Relaxed structures from a DFT study of gaseous Hf(NMe2)2(OMe); name: bis(dimethylamido)(methoxo)hafnium

They can include metastable forms and fragments. An ion may have rearranged or come apart. Learned potentials proposed many of the starting structures.

The neutral form of Hf(NMe2)2(OMe) (5 C, 15 H, 1 Hf, 2 N and 1 O atoms, doublet), relaxed in ωB97X-D3(BJ):
24
pbc="F F F"
Hf -0.247 -0.159 0.138
C -0.829 2.697 0.668
N 0.171 1.839 0.054
C 1.272 2.594 -0.502
H -1.273 3.405 -0.059
H -0.41 3.292 1.503
H -1.66 2.096 1.084
H 2.016 1.923 -0.96
H 1.795 3.189 0.272
H 0.933 3.299 -1.287
C 0.692 -2.99 -0.618
N 0.989 -1.57 -0.657
C 2.245 -1.283 -1.319
H -0.268 -3.169 -0.107
H 1.472 -3.558 -0.073
H 0.616 -3.422 -1.635
H 2.246 -1.629 -2.372
H 2.443 -0.198 -1.332
H 3.102 -1.766 -0.809
C -3.099 -0.921 1.622
O -1.872 -0.801 0.969
H -3.842 -1.409 0.968
H -3.498 0.069 1.914
H -2.995 -1.53 2.538

The cation of Hf(NMe2)2(OMe) (5 C, 15 H, 1 Hf, 2 N and 1 O atoms, charge +1, singlet), relaxed in ωB97X-D3(BJ):
24
pbc="F F F"
Hf 0.435 0.04 0.782
C -2.283 1.68 1.074
N -1.463 0.477 1.065
C -2.204 -0.767 1.262
H -3.035 1.646 0.268
H -1.651 2.566 0.924
H -2.812 1.786 2.036
H -2.927 -0.957 0.45
H -2.742 -0.767 2.225
H -1.511 -1.639 1.282
C 2.094 -1.413 -1.034
N 0.699 -1.38 -0.584
C -0.159 -2.271 -1.354
H 2.528 -2.42 -0.911
H 2.719 -0.713 -0.444
H 2.186 -1.117 -2.093
H -1.202 -2.196 -1.017
H 0.167 -3.32 -1.245
H -0.127 -2.012 -2.426
C 2.296 2.597 -0.076
O 1.435 1.6 0.449
H 3.044 2.14 -0.742
H 1.704 3.331 -0.642
H 2.808 3.109 0.752

The anion of Hf(NMe2)2(OMe) (5 C, 15 H, 1 Hf, 2 N and 1 O atoms, charge -1, singlet), relaxed in ωB97X-D3(BJ):
24
pbc="F F F"
Hf 0.376 0.517 0.102
C -2.168 -0.384 1.427
N -1.65 0.671 0.586
C -2.637 1.676 0.301
H -2.564 -0.005 2.395
H -1.369 -1.107 1.676
H -2.993 -0.948 0.934
H -3.024 2.164 1.225
H -3.519 1.261 -0.237
H -2.207 2.463 -0.341
C -0.268 -2.391 -0.85
N 0.751 -1.45 -0.455
C 2.078 -2.007 -0.543
H -0.107 -2.777 -1.88
H -1.261 -1.912 -0.837
H -0.308 -3.278 -0.176
H 2.828 -1.261 -0.23
H 2.333 -2.326 -1.579
H 2.209 -2.896 0.113
C 2.719 2.825 -0.33
O 1.882 1.741 -0.151
H 3.026 3.263 0.641
H 3.643 2.534 -0.871
H 2.231 3.627 -0.92
